Relaxed structures: P63/mcm Zr5Si3(10-10) on Pnma MoO3(100)

2 cells of Zr5Si3(10-10) on 6 of MoO3(100), with [1-210] along [001]; the film is strained by −0.4% and −2.3% in the plane and +0.9% along its normal. The learned potential PET-MAD placed the film on the substrate, for up to three pairs of terminations. DFT then relaxed up to 6 Å on each side of the interface, with the rest of the substrate held and the rest of the film rigid, and the same atoms of each slab alone.

The interface (36 Mo, 108 O, 24 Si and 40 Zr atoms), relaxed in r2SCAN+rVV10:
208
Lattice="0 7.8029 0 -11.0606 0 0 0 0 48" pbc="T T F"
O -10.141 0.112 7.431
O -6.455 0.112 7.431
O -2.768 0.112 7.431
O -10.141 4.014 7.431
O -6.455 4.014 7.431
O -2.768 4.014 7.431
Mo -10.141 0.282 9.088
Mo -6.454 0.282 9.088
Mo -2.768 0.282 9.088
Mo -10.141 4.184 9.088
Mo -6.454 4.184 9.088
Mo -2.768 4.184 9.088
O -10.143 2.015 9.304
O -6.456 2.015 9.304
O -2.769 2.015 9.304
O -10.143 5.917 9.304
O -6.456 5.917 9.304
O -2.769 5.917 9.304
O -8.299 3.886 9.629
O -4.612 3.886 9.629
O -0.925 3.886 9.629
O -8.299 7.787 9.629
O -4.612 7.787 9.629
O -0.925 7.787 9.629
O -10.143 0.001 11.466
O -6.456 0.001 11.466
O -2.77 0.001 11.466
O -10.143 3.903 11.466
O -6.456 3.903 11.466
O -2.77 3.903 11.466
O -8.3 1.88 11.765
O -4.614 1.88 11.765
O -0.927 1.88 11.765
O -8.3 5.781 11.765
O -4.614 5.781 11.765
O -0.927 5.781 11.765
Mo -8.297 3.609 11.993
Mo -4.61 3.609 11.993
Mo -0.923 3.609 11.993
Mo -8.297 7.51 11.993
Mo -4.61 7.51 11.993
Mo -0.923 7.51 11.993
O -8.296 3.767 13.658
O -4.609 3.767 13.658
O -0.922 3.767 13.658
O -8.296 7.669 13.658
O -4.609 7.669 13.658
O -0.922 7.669 13.658
O -10.139 1.817 14.253
O -6.452 1.817 14.253
O -2.765 1.817 14.253
O -10.139 5.718 14.253
O -6.452 5.718 14.253
O -2.765 5.718 14.253
Mo -10.139 1.651 15.919
Mo -6.452 1.651 15.919
Mo -2.765 1.651 15.919
Mo -10.139 5.553 15.919
Mo -6.452 5.553 15.919
Mo -2.765 5.553 15.919
O -10.139 3.819 16.141
O -6.452 3.819 16.141
O -2.765 3.819 16.141
O -10.139 7.721 16.141
O -6.452 7.721 16.141
O -2.765 7.721 16.141
O -8.296 1.95 16.449
O -4.609 1.95 16.449
O -0.922 1.95 16.449
O -8.296 5.852 16.449
O -4.609 5.852 16.449
O -0.922 5.852 16.449
O -10.139 1.951 18.27
O -6.452 1.951 18.27
O -2.765 1.951 18.27
O -10.139 5.853 18.27
O -6.452 5.853 18.27
O -2.765 5.853 18.27
O -8.296 0.082 18.578
O -4.609 0.082 18.578
O -0.922 0.082 18.578
O -8.296 3.984 18.578
O -4.609 3.984 18.578
O -0.922 3.984 18.578
Mo -8.296 2.25 18.8
Mo -4.609 2.25 18.8
Mo -0.922 2.25 18.8
Mo -8.296 6.152 18.8
Mo -4.609 6.152 18.8
Mo -0.922 6.152 18.8
O -8.296 2.085 20.466
O -4.609 2.085 20.466
O -0.922 2.085 20.466
O -8.296 5.986 20.466
O -4.609 5.986 20.466
O -0.922 5.986 20.466
O -10.139 0.134 21.061
O -6.452 0.134 21.061
O -2.765 0.134 21.061
O -10.139 4.035 21.061
O -6.452 4.035 21.061
O -2.765 4.035 21.061
Mo -6.449 0.025 22.722
Mo -2.711 0.046 22.721
Mo -10.116 0.293 22.72
Mo -6.438 3.938 22.719
Mo -2.763 3.955 22.718
Mo -10.16 4.181 22.725
O -6.463 2.101 22.948
O -2.695 2.127 22.948
O -10.161 5.973 22.936
O -10.136 2.093 22.962
O -6.399 5.976 22.953
O -2.751 6.022 22.975
O -4.564 0.228 23.313
O -8.338 0.021 23.404
O -8.303 3.99 23.381
O -0.841 0.16 23.453
O -4.559 4.031 23.52
O -0.97 4.117 23.481
O -6.434 0.156 25.007
O -2.711 0.284 25.086
O -10.132 4.108 25.201
Mo -4.572 0.436 25.36
O -8.437 1.846 25.372
Mo -8.367 3.667 25.448
O -6.554 3.961 25.352
O -4.626 6.106 25.392
Mo -0.815 0.393 25.487
O -0.808 2.239 25.52
O -8.372 5.882 25.544
Mo -8.296 7.657 25.464
Mo -0.938 4.16 25.577
Mo -4.718 4.358 25.572
O -4.61 2.213 25.663
O -2.76 4.201 25.779
O -0.76 6.227 25.837
O -10.013 0.143 26.751
O -4.567 0.084 27.265
O -7.424 7.678 27.283
O -1.507 0.424 27.357
O -8.604 3.126 27.509
O -0.351 4.531 27.564
O -5.624 4.833 27.585
Zr -0.266 6.646 27.922
Zr -8.691 1.081 28.317
Zr -5.928 6.794 28.39
Zr -3.092 0.811 28.531
Zr -1.673 3.761 29.022
Zr -7.211 3.898 28.974
Zr -4.461 3.86 29.007
Zr -9.992 3.862 29.056
Si -8.652 6.163 29.527
Si -0.216 1.536 29.602
Si -5.899 1.604 29.612
Si -2.943 6.127 29.574
Si -8.591 2.32 30.912
Si -0.385 5.389 30.918
Si -3.117 2.324 30.964
Si -5.824 5.361 30.959
Zr -9.98 7.732 31.342
Zr -7.237 7.735 31.336
Zr -4.466 7.726 31.34
Zr -1.686 7.781 31.377
Zr -5.854 2.891 32.013
Zr -0.304 2.907 32.007
Zr -8.615 4.793 31.989
Zr -3.072 4.801 31.986
Si -5.839 0.796 33.677
Si -0.308 0.796 33.677
Zr -8.603 1.902 33.676
Zr -3.072 1.902 33.676
Zr -5.838 5.788 33.676
Zr -0.308 5.788 33.676
Si -8.603 6.894 33.676
Si -3.072 6.894 33.676
Zr -5.838 2.85 35.453
Zr -0.308 2.85 35.453
Zr -8.603 4.84 35.453
Zr -3.073 4.84 35.453
Zr -9.984 7.746 35.995
Zr -7.222 7.747 35.995
Zr -4.454 7.746 35.995
Zr -1.692 7.747 35.995
Si -8.601 2.32 36.384
Si -3.071 2.32 36.384
Si -5.839 5.367 36.384
Si -0.308 5.367 36.384
Si -5.839 1.456 37.937
Si -0.308 1.456 37.937
Si -8.601 6.231 37.938
Si -3.071 6.231 37.938
Zr -9.985 3.843 38.287
Zr -7.221 3.845 38.294
Zr -4.455 3.843 38.287
Zr -1.69 3.845 38.294
Zr -8.604 0.941 38.902
Zr -3.073 0.941 38.902
Zr -5.841 6.747 38.903
Zr -0.311 6.747 38.903
Zr -8.603 5.719 40.549
Zr -3.073 5.719 40.549
Zr -5.842 1.969 40.551
Zr -0.311 1.969 40.551
Si -8.611 2.998 40.582
Si -3.081 2.998 40.582
Si -5.829 4.692 40.579
Si -0.299 4.692 40.579

The strained slab of P63/mcm Zr5Si3(10-10) alone (24 Si and 40 Zr atoms), relaxed in r2SCAN+rVV10:
64
Lattice="0 7.8029 0 -11.0606 0 0 0 0 25.6" pbc="T T F"
Zr -8.583 0.877 6.811
Zr -3.053 0.877 6.811
Zr -5.817 6.499 6.811
Zr -0.287 6.499 6.811
Zr -9.965 3.688 7.245
Zr -7.2 3.688 7.245
Zr -4.435 3.688 7.245
Zr -1.67 3.688 7.245
Si -5.817 1.279 7.564
Si -0.287 1.279 7.564
Si -8.583 6.097 7.564
Si -3.052 6.097 7.564
Si -8.582 2.184 9.198
Si -3.052 2.184 9.198
Si -5.817 5.192 9.198
Si -0.287 5.192 9.198
Zr -9.965 7.59 9.561
Zr -7.2 7.59 9.56
Zr -4.435 7.59 9.561
Zr -1.669 7.59 9.56
Zr -5.817 2.679 10.111
Zr -0.287 2.679 10.111
Zr -8.582 4.698 10.111
Zr -3.052 4.698 10.111
Si -5.818 0.639 11.882
Si -0.288 0.639 11.882
Zr -8.582 1.745 11.882
Zr -3.052 1.745 11.882
Zr -5.817 5.631 11.882
Zr -0.287 5.631 11.882
Si -8.582 6.737 11.881
Si -3.052 6.737 11.881
Zr -5.817 2.694 13.658
Zr -0.287 2.694 13.658
Zr -8.582 4.683 13.659
Zr -3.052 4.683 13.659
Zr -9.964 7.589 14.2
Zr -7.201 7.59 14.2
Zr -4.433 7.589 14.2
Zr -1.671 7.59 14.2
Si -8.58 2.163 14.59
Si -3.05 2.163 14.59
Si -5.818 5.211 14.589
Si -0.287 5.211 14.589
Si -5.818 1.299 16.142
Si -0.288 1.299 16.142
Si -8.581 6.075 16.143
Si -3.05 6.075 16.143
Zr -9.964 3.687 16.493
Zr -7.2 3.688 16.5
Zr -4.434 3.687 16.493
Zr -1.669 3.688 16.5
Zr -8.583 0.784 17.107
Zr -3.053 0.784 17.107
Zr -5.821 6.59 17.108
Zr -0.29 6.59 17.108
Zr -5.821 1.812 18.756
Zr -0.291 1.812 18.756
Si -8.591 2.841 18.787
Si -3.06 2.841 18.787
Si -5.809 4.535 18.784
Si -0.278 4.535 18.784
Zr -8.582 5.563 18.754
Zr -3.052 5.563 18.754

The interface (36 Mo, 108 O, 24 Si and 40 Zr atoms), relaxed in r2SCAN+rVV10:
208
Lattice="0 7.8029 0 -11.0606 0 0 0 0 48" pbc="T T F"
O -10.141 0.112 7.316
O -6.455 0.112 7.316
O -2.768 0.112 7.316
O -10.141 4.014 7.316
O -6.455 4.014 7.316
O -2.768 4.014 7.316
Mo -10.141 0.282 8.973
Mo -6.454 0.282 8.973
Mo -2.768 0.282 8.973
Mo -10.141 4.184 8.973
Mo -6.454 4.184 8.973
Mo -2.768 4.184 8.973
O -10.143 2.015 9.189
O -6.456 2.015 9.189
O -2.769 2.015 9.189
O -10.143 5.917 9.189
O -6.456 5.917 9.189
O -2.769 5.917 9.189
O -8.299 3.886 9.514
O -4.612 3.886 9.514
O -0.925 3.886 9.514
O -8.299 7.787 9.514
O -4.612 7.787 9.514
O -0.925 7.787 9.514
O -10.143 0.001 11.351
O -6.456 0.001 11.351
O -2.77 0.001 11.351
O -10.143 3.903 11.351
O -6.456 3.903 11.351
O -2.77 3.903 11.351
O -8.3 1.88 11.65
O -4.614 1.88 11.65
O -0.927 1.88 11.65
O -8.3 5.781 11.65
O -4.614 5.781 11.65
O -0.927 5.781 11.65
Mo -8.297 3.609 11.878
Mo -4.61 3.609 11.878
Mo -0.923 3.609 11.878
Mo -8.297 7.51 11.878
Mo -4.61 7.51 11.878
Mo -0.923 7.51 11.878
O -8.296 3.767 13.543
O -4.609 3.767 13.543
O -0.922 3.767 13.543
O -8.296 7.669 13.543
O -4.609 7.669 13.543
O -0.922 7.669 13.543
O -10.139 1.817 14.138
O -6.452 1.817 14.138
O -2.765 1.817 14.138
O -10.139 5.718 14.138
O -6.452 5.718 14.138
O -2.765 5.718 14.138
Mo -10.139 1.651 15.804
Mo -6.452 1.651 15.804
Mo -2.765 1.651 15.804
Mo -10.139 5.553 15.804
Mo -6.452 5.553 15.804
Mo -2.765 5.553 15.804
O -10.139 3.819 16.026
O -6.452 3.819 16.026
O -2.765 3.819 16.026
O -10.139 7.721 16.026
O -6.452 7.721 16.026
O -2.765 7.721 16.026
O -8.296 1.95 16.334
O -4.609 1.95 16.334
O -0.922 1.95 16.334
O -8.296 5.852 16.334
O -4.609 5.852 16.334
O -0.922 5.852 16.334
O -10.139 1.951 18.155
O -6.452 1.951 18.155
O -2.765 1.951 18.155
O -10.139 5.853 18.155
O -6.452 5.853 18.155
O -2.765 5.853 18.155
O -8.296 0.082 18.463
O -4.609 0.082 18.463
O -0.922 0.082 18.463
O -8.296 3.984 18.463
O -4.609 3.984 18.463
O -0.922 3.984 18.463
Mo -8.296 2.25 18.685
Mo -4.609 2.25 18.685
Mo -0.922 2.25 18.685
Mo -8.296 6.152 18.685
Mo -4.609 6.152 18.685
Mo -0.922 6.152 18.685
O -8.296 2.085 20.351
O -4.609 2.085 20.351
O -0.922 2.085 20.351
O -8.296 5.986 20.351
O -4.609 5.986 20.351
O -0.922 5.986 20.351
O -10.139 0.134 20.946
O -6.452 0.134 20.946
O -2.765 0.134 20.946
O -10.139 4.035 20.946
O -6.452 4.035 20.946
O -2.765 4.035 20.946
Mo -10.108 0.233 22.612
Mo -6.452 0.246 22.607
Mo -2.795 0.233 22.612
Mo -6.452 4.132 22.605
Mo -10.129 4.152 22.607
Mo -2.774 4.152 22.607
O -10.098 2.035 22.827
O -6.452 2.047 22.836
O -2.805 2.035 22.827
O -10 5.956 22.813
O -2.904 5.956 22.814
O -6.452 5.938 22.859
O -0.921 0 23.133
O -0.921 4.081 23.098
O -8.203 0.118 23.421
O -4.7 0.118 23.421
O -8.232 3.906 23.361
O -4.671 3.907 23.36
O -10.19 0.016 24.876
O -2.712 0.016 24.877
O -10.223 4.021 24.901
O -2.68 4.021 24.901
O -0.922 1.946 24.976
Mo -0.921 7.6 25.323
Mo -0.922 3.627 25.395
Mo -8.322 3.781 25.414
Mo -4.582 3.783 25.414
O -8.24 5.848 25.37
O -4.664 5.849 25.37
O -6.452 3.857 25.468
Mo -8.329 7.622 25.484
Mo -4.574 7.623 25.485
O -6.452 0.072 25.7
O -8.421 1.985 25.696
O -4.484 1.985 25.694
O -0.921 5.891 25.725
O -0.921 0.461 27.056
O -0.922 3.426 27.157
O -8.768 4.151 27.317
O -4.134 4.151 27.318
O -9.146 7.405 27.377
O -3.756 7.406 27.378
Si -9.164 3.01 28.53
Si -3.74 3.01 28.53
Si -0.921 6.026 28.647
Si -6.451 6.116 28.554
Zr -10.581 0.656 28.689
Zr -7.819 0.696 28.667
Zr -5.085 0.695 28.666
Zr -2.322 0.656 28.688
Zr -9.219 5.717 28.856
Zr -3.684 5.717 28.855
Zr -0.921 3.561 29.253
Zr -6.452 3.659 29.491
Si -0.922 1.524 31.036
Si -9.194 7.615 31.022
Si -3.708 7.615 31.022
Si -6.453 1.498 31.075
Zr -9.213 2.715 31.116
Zr -3.692 2.715 31.116
Zr -6.452 6.484 31.149
Zr -0.922 6.545 31.165
Zr -9.22 5.541 32.839
Zr -3.684 5.541 32.839
Zr -6.452 3.522 32.898
Zr -0.922 3.534 32.874
Zr -10.6 0.63 33.4
Zr -7.834 0.631 33.403
Zr -5.069 0.63 33.4
Zr -2.304 0.631 33.403
Si -9.217 3.017 33.801
Si -3.687 3.017 33.801
Si -6.452 6.047 33.8
Si -0.922 6.047 33.8
Si -6.452 2.145 35.344
Si -0.921 2.145 35.344
Si -9.217 6.919 35.344
Si -3.687 6.919 35.344
Zr -10.6 4.532 35.743
Zr -7.834 4.533 35.742
Zr -5.069 4.532 35.743
Zr -2.304 4.533 35.742
Zr -9.219 1.628 36.276
Zr -3.689 1.628 36.276
Zr -6.454 7.438 36.276
Zr -0.924 7.438 36.276
Zr -6.455 2.535 38.018
Zr -0.924 2.535 38.018
Zr -9.218 6.527 38.018
Zr -3.688 6.527 38.018
Si -9.217 3.659 38.079
Si -3.687 3.659 38.079
Si -6.453 5.405 38.079
Si -0.922 5.405 38.079
Zr -9.216 1.63 39.892
Zr -3.686 1.63 39.892
Zr -6.45 7.435 39.893
Zr -0.919 7.435 39.893
Zr -10.602 4.53 40.364
Zr -7.833 4.536 40.365
Zr -5.072 4.53 40.364
Zr -2.303 4.536 40.365
Si -6.456 2.164 40.725
Si -0.926 2.164 40.725
Si -9.22 6.899 40.728
Si -3.69 6.899 40.728

The strained slab of P63/mcm Zr5Si3(10-10) alone (24 Si and 40 Zr atoms), relaxed in r2SCAN+rVV10:
64
Lattice="0 7.8029 0 -11.0606 0 0 0 0 25.6" pbc="T T F"
Si -9.216 2.993 6.636
Si -3.684 2.993 6.636
Si -6.449 6.077 6.634
Si -0.918 6.076 6.634
Zr -10.599 0.633 7.011
Zr -7.833 0.632 7.007
Zr -5.069 0.634 7.01
Zr -2.302 0.631 7.008
Zr -6.45 3.543 7.506
Zr -0.92 3.543 7.507
Zr -9.215 5.528 7.504
Zr -3.685 5.529 7.502
Si -6.453 1.511 9.298
Si -0.922 1.511 9.298
Zr -9.217 2.596 9.342
Zr -3.687 2.595 9.342
Zr -6.451 6.472 9.343
Zr -0.92 6.472 9.343
Si -9.214 7.558 9.297
Si -3.685 7.558 9.296
Zr -6.452 3.529 11.102
Zr -0.921 3.529 11.102
Zr -9.216 5.535 11.097
Zr -3.686 5.535 11.097
Zr -10.599 0.63 11.629
Zr -7.834 0.632 11.631
Zr -5.069 0.63 11.629
Zr -2.304 0.632 11.631
Si -9.217 3.017 12.029
Si -3.687 3.017 12.029
Si -6.452 6.047 12.029
Si -0.921 6.047 12.029
Si -6.451 2.146 13.572
Si -0.921 2.146 13.572
Si -9.217 6.919 13.572
Si -3.687 6.919 13.572
Zr -10.6 4.533 13.972
Zr -7.834 4.534 13.97
Zr -5.069 4.533 13.972
Zr -2.303 4.534 13.97
Zr -9.219 1.628 14.504
Zr -3.688 1.628 14.504
Zr -6.454 7.439 14.504
Zr -0.923 7.439 14.504
Zr -6.454 2.536 16.246
Zr -0.924 2.536 16.246
Zr -9.218 6.528 16.246
Zr -3.688 6.528 16.246
Si -9.217 3.66 16.308
Si -3.687 3.66 16.308
Si -6.453 5.405 16.307
Si -0.922 5.405 16.307
Zr -9.216 1.63 18.121
Zr -3.686 1.63 18.121
Zr -6.449 7.435 18.122
Zr -0.919 7.435 18.122
Zr -10.601 4.53 18.592
Zr -7.832 4.536 18.593
Zr -5.071 4.53 18.592
Zr -2.302 4.536 18.593
Si -6.456 2.164 18.953
Si -0.925 2.164 18.953
Si -9.22 6.9 18.956
Si -3.689 6.9 18.956
